Relaxed structures: Sn(100) on TaN-ended TaN(0001) (ε-TaN structure)

The metal film is strained to fit the substrate, and the learned potential PET-MAD placed it. DFT then relaxed the substrate's upper half and the film's two nearest planes, with the rest of the film rigid.

The substrate's slab alone (45 N and 45 Ta atoms), relaxed in r2SCAN+rVV10:
90
Lattice="7.7835 4.4938 0 -10.378 8.9876 0 0 0 29.6331" pbc="T T F"
Ta 2.595 1.499 5.5
Ta -0.002 2.997 5.5
Ta 5.187 2.997 5.5
Ta -5.189 5.993 5.5
Ta 0 5.993 5.5
Ta 5.189 5.993 5.5
Ta -7.786 7.49 5.5
Ta -2.597 7.49 5.5
Ta 2.592 7.49 5.5
Ta -2.594 10.487 5.5
Ta 0 0.001 6.877
N -1.014 1.757 6.923
N 1.579 2.737 6.92
Ta -2.595 4.495 6.877
N -0.566 4.495 6.921
Ta 2.594 4.495 6.877
N 4.623 4.495 6.921
N -3.609 6.251 6.923
N 1.58 6.251 6.923
N -6.204 7.231 6.92
N -1.015 7.231 6.92
N 4.174 7.231 6.92
N -8.35 8.988 6.921
Ta -5.189 8.988 6.877
N -3.161 8.988 6.921
Ta 0 8.988 6.877
N 2.028 8.988 6.921
N -6.204 10.745 6.923
N -1.014 10.745 6.923
N -3.61 11.725 6.92
Ta 2.595 1.498 8.369
Ta 0 2.996 8.369
Ta 5.189 2.996 8.369
Ta -5.189 5.992 8.369
Ta 0 5.992 8.369
Ta 5.189 5.992 8.369
Ta -7.784 7.49 8.369
Ta -2.595 7.49 8.369
Ta 2.594 7.49 8.369
Ta -2.595 10.486 8.369
Ta -2.596 4.493 9.749
Ta 2.593 4.493 9.749
Ta 7.782 4.493 9.749
Ta -5.19 8.987 9.749
Ta -0.001 8.987 9.749
N -1.015 1.756 9.811
N 1.579 2.736 9.812
N -0.567 4.493 9.812
N 4.622 4.493 9.812
N -3.609 6.25 9.811
N 1.58 6.25 9.811
N -6.204 7.23 9.812
N -1.015 7.23 9.812
N 4.174 7.23 9.812
N -8.351 8.987 9.812
N -3.162 8.987 9.812
N 2.027 8.987 9.812
N -6.204 10.743 9.811
N -1.015 10.743 9.811
N -3.61 11.724 9.812
Ta 2.592 1.497 11.384
Ta -0.002 2.995 11.384
Ta 5.187 2.995 11.384
Ta -5.192 5.991 11.384
Ta -0.003 5.991 11.384
Ta 5.186 5.991 11.384
Ta -7.786 7.489 11.384
Ta -2.597 7.489 11.384
Ta 2.592 7.489 11.384
Ta -2.597 10.484 11.384
N -0.968 1.67 12.567
N 1.627 2.821 12.568
Ta -2.598 4.493 12.565
N -0.669 4.492 12.567
Ta 2.591 4.493 12.565
N 4.52 4.492 12.567
Ta 7.78 4.493 12.565
N -3.562 6.164 12.567
N 1.627 6.164 12.567
N -6.156 7.315 12.568
N -0.967 7.315 12.568
N 4.222 7.315 12.568
N -8.452 8.986 12.567
Ta -5.192 8.987 12.565
N -3.263 8.986 12.567
Ta -0.003 8.987 12.565
N 1.926 8.986 12.567
N -6.157 10.658 12.567
N -0.968 10.658 12.567
N -3.562 11.809 12.568

The strained film alone (48 Sn atoms), relaxed in r2SCAN+rVV10:
48
Lattice="7.7835 4.4938 0 -10.378 8.9876 0 0 0 29.6331" pbc="T T F"
Sn 1.18 1.141 15.09
Sn -1.847 1.89 15.09
Sn 5.195 3.351 15.089
Sn 2.168 4.1 15.089
Sn -0.859 4.849 15.089
Sn -3.885 5.598 15.089
Sn -6.912 6.347 15.089
Sn 2.91 7.133 15.09
Sn -0.118 7.882 15.09
Sn -3.144 8.631 15.09
Sn -6.171 9.38 15.09
Sn -2.156 11.59 15.089
Sn -0.393 1.521 17.784
Sn 3.734 3.713 17.782
Sn 0.707 4.462 17.782
Sn -2.319 5.211 17.782
Sn -5.346 5.96 17.782
Sn 4.364 6.764 17.784
Sn 1.337 7.513 17.784
Sn -1.69 8.262 17.784
Sn -4.717 9.011 17.784
Sn -7.744 9.76 17.784
Sn -0.59 11.202 17.782
Sn -3.617 11.951 17.782
Sn 1.622 1.026 20.709
Sn -1.405 1.775 20.709
Sn 4.757 3.461 20.709
Sn 1.73 4.21 20.709
Sn -1.297 4.959 20.709
Sn -4.324 5.707 20.709
Sn -7.351 6.456 20.709
Sn 3.351 7.018 20.709
Sn 0.325 7.767 20.709
Sn -2.703 8.516 20.709
Sn -5.729 9.265 20.709
Sn -2.594 11.699 20.709
Sn -0.648 1.588 23.643
Sn 4 3.648 23.643
Sn 0.973 4.397 23.643
Sn -2.054 5.146 23.643
Sn -5.081 5.895 23.643
Sn 4.108 6.831 23.643
Sn 1.081 7.58 23.643
Sn -1.946 8.329 23.643
Sn -4.973 9.078 23.643
Sn -8 9.827 23.643
Sn -0.324 11.137 23.643
Sn -3.351 11.886 23.643
